Relaxed structures: P63/mmc Mg(0001) on P-3m1 PtTe2(0001)

12 cells of Mg(0001) on 7 of PtTe2(0001), with [1-100] along [5-4-10]; the film is strained by −1.7% and −1.7% in the plane and +0.9% along its normal. The learned potential PET-MAD placed the film on the substrate, for up to three pairs of terminations. DFT then relaxed up to 6 Å on each side of the interface, with the rest of the substrate held and the rest of the film rigid, and the same atoms of each slab alone.

The interface (Mg60Pt21Te42), relaxed in r2SCAN+rVV10:
123
Lattice="-2.0212 10.5025 0 -8.0849 -7.0017 0 0 0 40.32" pbc="T T F"
Te -8.089 -2.338 6.947
Te -4.047 -2.338 6.947
Te -6.068 1.163 6.947
Te -2.026 1.163 6.947
Te -8.089 4.663 6.947
Te -4.047 4.663 6.947
Te -2.026 8.164 6.947
Pt -6.067 -3.506 8.329
Pt -8.088 -0.005 8.329
Pt -4.046 -0.005 8.329
Pt -6.067 3.496 8.329
Pt -2.025 3.496 8.329
Pt -4.046 6.997 8.329
Pt -2.025 10.498 8.329
Te -8.089 -4.672 9.688
Te -6.068 -1.171 9.688
Te -2.026 -1.171 9.688
Te -8.089 2.33 9.688
Te -4.047 2.33 9.688
Te -6.068 5.831 9.688
Te -2.026 5.831 9.688
Te -8.085 -2.334 12.338
Te -4.042 -2.334 12.338
Te -6.064 1.167 12.338
Te -2.021 1.167 12.338
Te -8.085 4.668 12.338
Te -4.042 4.668 12.338
Te -2.021 8.169 12.338
Pt -6.064 -3.501 13.7
Pt -8.085 0 13.7
Pt -4.042 0 13.7
Pt 0 0 13.7
Pt -6.064 3.501 13.7
Pt -2.021 3.501 13.7
Pt -4.042 7.002 13.7
Te -8.085 -4.668 15.063
Te -6.064 -1.167 15.063
Te -2.021 -1.167 15.063
Te -8.085 2.334 15.063
Te -4.042 2.334 15.063
Te -6.064 5.835 15.063
Te -2.021 5.835 15.063
Te -8.081 -2.291 17.638
Te -4.054 -2.283 17.598
Te -6.091 1.191 17.632
Te -2.035 1.192 17.597
Te -8.117 4.672 17.593
Te -4.025 4.68 17.6
Te -2.026 8.176 17.639
Pt -6.059 -3.482 18.929
Pt -4.041 0.024 18.949
Pt -0.014 0.017 18.948
Pt -6.072 3.525 18.93
Pt -4.047 7.012 18.941
Pt -8.087 0.019 19.028
Pt -2.019 3.514 18.952
Te -6.064 5.847 20.285
Te -8.067 -4.662 20.398
Te -2.026 -1.156 20.408
Te -6.032 -1.135 20.448
Te -8.102 2.367 20.438
Te -4.028 2.354 20.407
Te -2.011 5.815 20.451
Mg -8.111 0.015 22.692
Mg -2.058 1.185 22.801
Mg -5.092 0.626 22.876
Mg -1.016 4.097 22.87
Mg -2.067 9.331 22.877
Mg -3.121 -1.737 23.041
Mg -4.054 3.567 23.048
Mg -7.079 -5.277 23.052
Mg -6.108 -2.354 23.06
Mg -7.069 2.94 23.07
Mg -6.098 5.852 23.129
Mg -3.089 6.465 23.056
Mg -6.422 -0.54 25.535
Mg -2.352 2.929 25.545
Mg -1.34 5.854 25.531
Mg -7.434 -3.491 25.596
Mg -4.403 -2.888 25.644
Mg -3.393 0.039 25.552
Mg -0.37 0.58 25.556
Mg -8.45 1.755 25.552
Mg -5.393 2.353 25.611
Mg -4.384 5.272 25.648
Mg -3.393 8.196 25.603
Mg -7.431 4.675 25.651
Mg -7.101 -5.231 28.195
Mg -6.09 -2.313 28.195
Mg -3.058 -1.73 28.195
Mg -8.112 0.021 28.195
Mg -5.08 0.604 28.195
Mg -2.048 1.188 28.195
Mg -7.101 2.938 28.195
Mg -4.069 3.521 28.195
Mg -1.037 4.105 28.195
Mg -6.09 5.855 28.195
Mg -3.058 6.439 28.195
Mg -2.048 9.356 28.195
Mg -7.436 -3.481 30.811
Mg -4.404 -2.898 30.811
Mg -6.425 -0.564 30.811
Mg -3.394 0.02 30.811
Mg -0.362 0.603 30.811
Mg -8.447 1.77 30.811
Mg -5.415 2.354 30.811
Mg -2.383 2.937 30.811
Mg -7.436 4.688 30.811
Mg -4.404 5.271 30.811
Mg -1.372 5.854 30.811
Mg -3.394 8.188 30.811
Mg -7.1 -5.231 33.449
Mg -6.09 -2.313 33.449
Mg -3.058 -1.73 33.449
Mg -8.111 0.021 33.449
Mg -5.079 0.604 33.449
Mg -2.047 1.188 33.449
Mg -7.1 2.938 33.449
Mg -4.069 3.521 33.449
Mg -1.037 4.105 33.449
Mg -6.09 5.855 33.449
Mg -3.058 6.439 33.449
Mg -2.047 9.356 33.449

The strained slab of P63/mmc Mg(0001) alone (Mg60), relaxed in r2SCAN+rVV10:
60
Lattice="-2.0212 10.5025 0 -8.0849 -7.0017 0 0 0 24" pbc="T T F"
Mg -8.117 0.022 6.749
Mg -2.053 1.19 6.747
Mg -1.043 4.107 6.75
Mg -2.054 9.357 6.75
Mg -7.107 -5.228 6.754
Mg -6.095 -2.311 6.758
Mg -3.064 -1.728 6.754
Mg -5.085 0.606 6.751
Mg -7.108 2.939 6.758
Mg -4.075 3.522 6.754
Mg -6.096 5.857 6.756
Mg -3.064 6.44 6.756
Mg -7.439 -3.477 9.393
Mg -4.408 -2.893 9.392
Mg -6.43 -0.558 9.388
Mg -3.398 0.025 9.389
Mg -0.366 0.606 9.389
Mg -8.452 1.774 9.388
Mg -5.42 2.359 9.393
Mg -2.386 2.941 9.389
Mg -7.441 4.691 9.393
Mg -4.408 5.275 9.393
Mg -1.375 5.858 9.388
Mg -3.399 8.191 9.392
Mg -7.103 -5.228 11.999
Mg -6.093 -2.311 11.999
Mg -3.061 -1.727 11.999
Mg -8.114 0.023 11.999
Mg -5.082 0.606 11.999
Mg -2.05 1.19 11.999
Mg -7.103 2.94 11.999
Mg -4.071 3.524 11.999
Mg -1.04 4.107 11.999
Mg -6.093 5.858 11.999
Mg -3.061 6.441 11.999
Mg -2.05 9.359 11.999
Mg -7.438 -3.479 14.615
Mg -4.406 -2.895 14.615
Mg -6.428 -0.561 14.615
Mg -3.396 0.022 14.615
Mg -0.364 0.606 14.615
Mg -8.449 1.772 14.615
Mg -5.417 2.356 14.615
Mg -2.385 2.939 14.615
Mg -7.438 4.69 14.615
Mg -4.406 5.273 14.615
Mg -1.375 5.857 14.615
Mg -3.396 8.191 14.615
Mg -7.103 -5.228 17.253
Mg -6.092 -2.311 17.253
Mg -3.06 -1.727 17.253
Mg -8.113 0.023 17.253
Mg -5.082 0.607 17.253
Mg -2.05 1.19 17.253
Mg -7.103 2.94 17.253
Mg -4.071 3.524 17.253
Mg -1.039 4.107 17.253
Mg -6.092 5.858 17.253
Mg -3.06 6.441 17.253
Mg -2.05 9.359 17.253
